Relaxed structures: Fm-3m Pt(111) on I-42d CuAlS2(101)

14 cells of Pt(111) on 3 of CuAlS2(101), with [11-2] along [1-3-1]; the film is strained by +2.9% and −4.1% in the plane and +0.8% along its normal. The learned potential PET-MAD placed the film on the substrate, for up to three pairs of terminations. DFT then relaxed up to 6 Å on each side of the interface, with the rest of the substrate held and the rest of the film rigid, and the same atoms of each slab alone.

The interface (Al24Cu24Pt84S48), relaxed in r2SCAN+rVV10:
180
Lattice="7.9158 5.8518 0 -7.9158 5.8518 0 0 0 44.8" pbc="T T F"
S -1.652 3.98 6.956
S 3.625 3.98 6.956
S 0.986 9.832 6.956
Cu -0.097 2.683 7.566
Cu -2.736 8.535 7.566
Cu 2.542 8.535 7.566
Cu -5.603 5.254 8.194
Cu -0.326 5.254 8.194
Cu 4.951 5.254 8.194
S 1.429 1.525 8.495
S -1.209 7.377 8.495
S 4.068 7.377 8.495
Al -2.554 3.387 8.899
Al 2.724 3.387 8.899
Al 0.085 9.239 8.899
S -3.888 5.112 9.612
S 1.389 5.112 9.612
S 6.666 5.112 9.612
Al -0.009 1.062 10.194
Al -2.648 6.914 10.194
Al 2.629 6.914 10.194
S -1.331 2.801 10.751
S -3.969 8.653 10.751
S 1.308 8.653 10.751
Cu -5.279 4.571 11.355
Cu -0.001 4.571 11.355
Cu 5.276 4.571 11.355
S -6.631 6.326 11.95
S -1.354 6.326 11.95
S 3.923 6.326 11.95
Cu -2.639 2.234 12.539
Cu 2.639 2.234 12.539
Cu 0 8.086 12.539
S -3.958 4.01 13.159
S 1.319 4.01 13.159
S -1.319 9.862 13.159
Al -2.639 5.755 13.716
Al 2.639 5.755 13.716
Al 0 11.607 13.716
S -1.285 1.663 14.305
S -3.923 7.515 14.305
S 1.354 7.515 14.305
Al 0 3.424 14.894
Al -2.639 9.276 14.894
Al 2.639 9.276 14.894
S -6.597 5.169 15.452
S -1.319 5.169 15.452
S 3.958 5.169 15.452
Cu -5.277 6.945 16.072
Cu 0 6.945 16.072
Cu 5.277 6.945 16.072
S 1.285 2.853 16.66
S -1.354 8.705 16.66
S 3.923 8.705 16.66
Cu -2.639 4.614 17.249
Cu 2.639 4.614 17.249
Cu 0 10.466 17.249
S -3.958 6.39 17.869
S 1.319 6.39 17.869
S 6.597 6.39 17.869
Al 0 2.283 18.427
Al -2.639 8.134 18.427
Al 2.639 8.134 18.427
S -1.285 4.043 19.016
S 3.993 4.043 19.016
S 1.354 9.895 19.016
Al -5.277 5.818 19.591
Al 0.01 5.802 19.606
Al 5.29 5.788 19.617
S 1.35 1.734 20.136
S -1.341 7.521 20.183
S 3.953 7.524 20.168
Cu -2.674 3.453 20.73
Cu -0.069 9.341 20.747
Cu 2.699 3.475 20.843
S -3.959 5.237 21.33
S 6.521 5.235 21.412
S 1.306 5.253 21.364
Cu -0.052 1.186 21.855
Cu -2.599 6.994 22.04
Cu 2.715 6.987 22.025
S -1.335 2.966 22.518
S 1.268 8.685 22.49
S -3.902 8.767 22.638
Al -5.498 4.722 22.875
Al -0.056 4.719 23.093
Al 5.268 4.668 23.274
S -6.561 6.511 23.531
S -1.271 6.464 23.835
S 4.086 6.549 23.802
Al -2.115 2.094 24.446
Al -5.038 7.932 24.481
Al 0.483 7.948 24.512
S 1.474 3.998 24.573
S -0.914 10.158 24.736
S -4.459 4.108 24.83
Pt -1.738 6.099 26.184
Pt -2.754 3.608 26.257
Pt 3.865 6.947 26.26
Pt 2.077 8.955 26.303
Pt -0.027 3.966 26.355
Pt -4.52 5.726 26.41
Pt -3.506 8.209 26.407
Pt -1.119 1.462 26.508
Pt 2.775 4.499 26.503
Pt 5.494 4.869 26.489
Pt 1.007 6.492 26.451
Pt -0.771 8.569 26.55
Pt 0.551 11.139 26.57
Pt 1.648 1.89 26.672
Pt -1.566 4.465 28.566
Pt -4.39 4.042 28.695
Pt 4.077 5.318 28.726
Pt -3.26 6.554 28.687
Pt -0.494 6.996 28.738
Pt 2.404 7.404 28.679
Pt 5.178 7.816 28.699
Pt 1.227 4.902 28.782
Pt 6.911 5.726 28.812
Pt -6.068 6.123 28.829
Pt -2.178 9.084 28.84
Pt 0.701 9.467 28.793
Pt 0.112 2.394 28.857
Pt 2.968 2.827 28.86
Pt -1.416 2.904 31.009
Pt -5.882 4.557 31.046
Pt -3.068 4.982 30.98
Pt -0.283 5.392 30.985
Pt 2.583 5.831 31.012
Pt 5.403 6.247 31.012
Pt -4.748 7.069 31.039
Pt -1.953 7.489 31.032
Pt 0.891 7.888 31.012
Pt 3.706 8.329 30.996
Pt 0.321 0.807 31.064
Pt 1.444 3.328 31.082
Pt 4.277 3.758 31.071
Pt -0.792 9.998 31.069
Pt -1.166 1.34 33.285
Pt 1.661 1.758 33.285
Pt -2.862 3.43 33.285
Pt -0.035 3.848 33.285
Pt 2.792 4.266 33.285
Pt 5.619 4.684 33.285
Pt -4.559 5.52 33.285
Pt -1.731 5.938 33.285
Pt 1.096 6.356 33.285
Pt 3.923 6.774 33.285
Pt -3.428 8.028 33.285
Pt -0.601 8.445 33.285
Pt 2.227 8.864 33.285
Pt 0.53 10.954 33.285
Pt 0.16 2.264 35.549
Pt 2.987 2.682 35.549
Pt -4.363 3.937 35.549
Pt -1.536 4.354 35.549
Pt 1.291 4.772 35.549
Pt 4.118 5.191 35.549
Pt 6.945 5.608 35.549
Pt -6.06 6.026 35.549
Pt -3.233 6.444 35.549
Pt -0.406 6.862 35.549
Pt 2.422 7.28 35.549
Pt 5.249 7.698 35.549
Pt -2.102 8.952 35.549
Pt 0.725 9.37 35.549
Pt 0.359 0.675 37.848
Pt -1.337 2.765 37.848
Pt 1.49 3.183 37.848
Pt 4.317 3.601 37.848
Pt -5.86 4.437 37.848
Pt -3.033 4.855 37.848
Pt -0.206 5.273 37.848
Pt 2.621 5.691 37.848
Pt 5.448 6.109 37.848
Pt -4.729 6.945 37.848
Pt -1.902 7.363 37.848
Pt 0.925 7.781 37.848
Pt 3.752 8.199 37.848
Pt -0.771 9.871 37.848

The strained slab of Fm-3m Pt(111) alone (Pt84), relaxed in r2SCAN+rVV10:
84
Lattice="7.9158 5.8518 0 -7.9158 5.8518 0 0 0 25.6" pbc="T T F"
Pt -1.193 1.485 7.149
Pt 1.634 1.903 7.149
Pt -2.89 3.575 7.149
Pt -0.062 3.993 7.149
Pt 2.765 4.411 7.149
Pt 5.592 4.829 7.149
Pt -4.586 5.665 7.149
Pt -1.758 6.083 7.15
Pt 1.069 6.501 7.149
Pt 3.896 6.919 7.149
Pt -3.455 8.173 7.149
Pt -0.627 8.591 7.149
Pt 2.199 9.009 7.149
Pt 0.503 11.099 7.149
Pt 0.13 2.37 9.442
Pt 2.957 2.788 9.442
Pt -4.393 4.043 9.442
Pt -1.565 4.461 9.442
Pt 1.262 4.878 9.442
Pt 4.088 5.296 9.442
Pt 6.915 5.714 9.442
Pt -6.09 6.133 9.442
Pt -3.262 6.551 9.442
Pt -0.434 6.969 9.442
Pt 2.393 7.387 9.442
Pt 5.219 7.805 9.442
Pt -2.131 9.058 9.442
Pt 0.696 9.477 9.442
Pt 0.319 0.797 11.693
Pt -1.377 2.887 11.693
Pt 1.45 3.305 11.693
Pt 4.277 3.723 11.693
Pt -5.9 4.559 11.693
Pt -3.073 4.977 11.693
Pt -0.245 5.395 11.693
Pt 2.581 5.813 11.693
Pt 5.408 6.231 11.693
Pt -4.769 7.067 11.693
Pt -1.942 7.485 11.693
Pt 0.885 7.903 11.693
Pt 3.712 8.321 11.693
Pt -0.811 9.993 11.693
Pt -1.187 1.326 13.932
Pt 1.64 1.744 13.932
Pt -2.884 3.416 13.932
Pt -0.057 3.834 13.932
Pt 2.771 4.252 13.932
Pt 5.598 4.67 13.932
Pt -4.58 5.506 13.932
Pt -1.753 5.924 13.932
Pt 1.074 6.342 13.932
Pt 3.901 6.76 13.932
Pt -3.449 8.014 13.932
Pt -0.622 8.432 13.932
Pt 2.205 8.85 13.932
Pt 0.509 10.94 13.932
Pt 0.138 2.251 16.196
Pt 2.966 2.669 16.196
Pt -4.385 3.923 16.196
Pt -1.558 4.341 16.196
Pt 1.269 4.759 16.196
Pt 4.096 5.177 16.196
Pt 6.923 5.595 16.196
Pt -6.081 6.012 16.196
Pt -3.254 6.431 16.196
Pt -0.427 6.848 16.196
Pt 2.4 7.266 16.196
Pt 5.227 7.684 16.196
Pt -2.123 8.938 16.196
Pt 0.704 9.356 16.196
Pt 0.338 0.661 18.495
Pt -1.358 2.751 18.495
Pt 1.469 3.169 18.495
Pt 4.296 3.587 18.495
Pt -5.881 4.423 18.495
Pt -3.054 4.841 18.495
Pt -0.227 5.259 18.495
Pt 2.6 5.677 18.495
Pt 5.427 6.095 18.495
Pt -4.751 6.931 18.495
Pt -1.924 7.349 18.495
Pt 0.903 7.767 18.495
Pt 3.731 8.185 18.495
Pt -0.793 9.857 18.495

The interface (Al24Cu24Pt84S48), relaxed in r2SCAN+rVV10:
180
Lattice="7.9158 5.8518 0 -7.9158 5.8518 0 0 0 44.8" pbc="T T F"
S 1.328 1.626 6.916
S -1.311 7.478 6.916
S 3.966 7.478 6.916
S -3.97 5.178 7.848
S 1.307 5.178 7.848
S 6.584 5.178 7.848
Al -3.052 3.203 8.074
Al 2.225 3.203 8.074
Al -0.414 9.055 8.074
Al 0.011 0.973 8.554
Al -2.628 6.825 8.554
Al 2.65 6.825 8.554
S -1.227 2.791 9.257
S -3.866 8.643 9.257
S 1.412 8.643 9.257
Cu -5.121 4.574 9.716
Cu 0.156 4.574 9.716
Cu 5.434 4.574 9.716
S -6.626 6.269 10.37
S -1.349 6.269 10.37
S 3.929 6.269 10.37
Cu -2.68 2.208 10.92
Cu 2.597 2.208 10.92
Cu -0.042 8.059 10.92
S -3.945 4.004 11.597
S 1.332 4.004 11.597
S -1.307 9.855 11.597
Al -2.639 5.755 12.144
Al 2.639 5.755 12.144
Al 0 11.607 12.144
S -1.285 1.663 12.733
S -3.923 7.515 12.733
S 1.354 7.515 12.733
Al 0 3.424 13.322
Al -2.639 9.276 13.322
Al 2.639 9.276 13.322
S -6.597 5.169 13.88
S -1.319 5.169 13.88
S 3.958 5.169 13.88
Cu -5.277 6.945 14.5
Cu 0 6.945 14.5
Cu 5.277 6.945 14.5
S 1.285 2.853 15.088
S -1.354 8.705 15.088
S 3.923 8.705 15.088
Cu -2.639 4.614 15.677
Cu 2.639 4.614 15.677
Cu 0 10.466 15.677
S -3.958 6.39 16.297
S 1.319 6.39 16.297
S 6.597 6.39 16.297
Al 0 2.283 16.855
Al -2.639 8.134 16.855
Al 2.639 8.134 16.855
S -1.285 4.043 17.443
S 3.993 4.043 17.443
S 1.354 9.895 17.443
Al -5.277 5.803 18.032
Al 0 5.803 18.032
Al 5.277 5.803 18.032
S 1.319 1.696 18.59
S -1.319 7.548 18.59
S 3.958 7.548 18.59
Cu -2.639 3.472 19.21
Cu 2.639 3.472 19.21
Cu 0 9.324 19.21
S -3.984 5.239 19.788
S 1.3 5.243 19.767
S 6.569 5.24 19.782
Cu 0.026 1.121 20.407
Cu -2.562 6.939 20.443
Cu 2.699 6.954 20.433
S -3.897 8.742 20.926
S -1.322 2.896 20.969
S 1.346 8.723 21.009
Al -5.274 4.658 21.548
Al -0.01 4.661 21.501
Al 5.293 4.659 21.555
S -6.589 6.382 22.201
S 3.947 6.345 22.267
S -1.267 6.377 22.268
Al 2.684 2.281 22.645
Al -2.683 2.297 22.691
Al 0.028 8.178 22.771
S 1.49 4.138 23.09
S -3.859 4.149 23.224
S -1.136 10.058 23.197
S -1.272 1.739 24.33
Cu 3.009 5.38 24.336
Cu -2.02 5.573 24.35
Cu -7.512 5.86 24.347
S -3.951 7.49 24.349
Cu -2.845 9.376 24.404
Cu -0.011 3.611 24.584
Cu 2.325 9.866 24.582
S 1.107 7.579 24.752
Pt -0.333 6.492 26.238
Pt 5.508 7.413 26.338
Pt 3.17 2.401 26.416
Pt 4.396 4.891 26.433
Pt 2.782 7.02 26.384
Pt 1.537 4.537 26.459
Pt -5.867 5.744 26.454
Pt 0.884 9.118 26.514
Pt 0.422 1.993 26.605
Pt -4.107 3.663 26.628
Pt -1.421 4.066 26.557
Pt 7.131 5.325 26.574
Pt -3.068 6.169 26.611
Pt -1.871 8.658 26.659
Pt 3.004 4.022 28.744
Pt 1.34 6.136 28.723
Pt 4.164 6.572 28.663
Pt -0.948 1.104 28.845
Pt 1.88 1.508 28.821
Pt 0.214 3.634 28.807
Pt 5.805 4.443 28.843
Pt -1.455 5.745 28.785
Pt -0.356 8.198 28.836
Pt 2.452 8.604 28.826
Pt 0.74 10.683 28.801
Pt -2.607 3.207 28.865
Pt -4.362 5.262 28.859
Pt -3.239 7.771 28.866
Pt 0.011 5.195 31.046
Pt 2.833 5.617 31.028
Pt 5.616 6.025 31.044
Pt 0.547 0.577 31.081
Pt -1.117 2.684 31.081
Pt 1.698 3.107 31.08
Pt 4.486 3.507 31.07
Pt -5.681 4.33 31.079
Pt -2.817 4.779 31.092
Pt -4.553 6.84 31.074
Pt -1.705 7.276 31.092
Pt 1.123 7.678 31.057
Pt 3.957 8.113 31.077
Pt -0.591 9.786 31.098
Pt 0.345 2.144 33.323
Pt 3.172 2.562 33.323
Pt -4.178 3.816 33.323
Pt -1.351 4.234 33.323
Pt 1.476 4.652 33.323
Pt 4.303 5.07 33.323
Pt 7.13 5.488 33.323
Pt -5.874 5.906 33.323
Pt -3.047 6.324 33.323
Pt -0.22 6.742 33.323
Pt 2.607 7.16 33.323
Pt 5.434 7.578 33.323
Pt -1.916 8.832 33.323
Pt 0.911 9.25 33.323
Pt -0.981 1.22 35.587
Pt 1.846 1.638 35.587
Pt -2.677 3.31 35.587
Pt 0.15 3.728 35.587
Pt 2.977 4.146 35.587
Pt 5.804 4.563 35.587
Pt -4.373 5.399 35.587
Pt -1.546 5.817 35.587
Pt 1.281 6.236 35.587
Pt 4.108 6.653 35.587
Pt -3.242 7.907 35.587
Pt -0.415 8.325 35.587
Pt 2.412 8.743 35.587
Pt 0.716 10.833 35.587
Pt 0.516 0.719 37.886
Pt -1.18 2.809 37.886
Pt 1.647 3.227 37.886
Pt 4.474 3.645 37.886
Pt -5.704 4.481 37.886
Pt -2.877 4.899 37.886
Pt -0.05 5.317 37.886
Pt 2.778 5.735 37.886
Pt 5.605 6.153 37.886
Pt -4.573 6.989 37.886
Pt -1.746 7.407 37.886
Pt 1.081 7.825 37.886
Pt 3.908 8.243 37.886
Pt -0.615 9.915 37.886
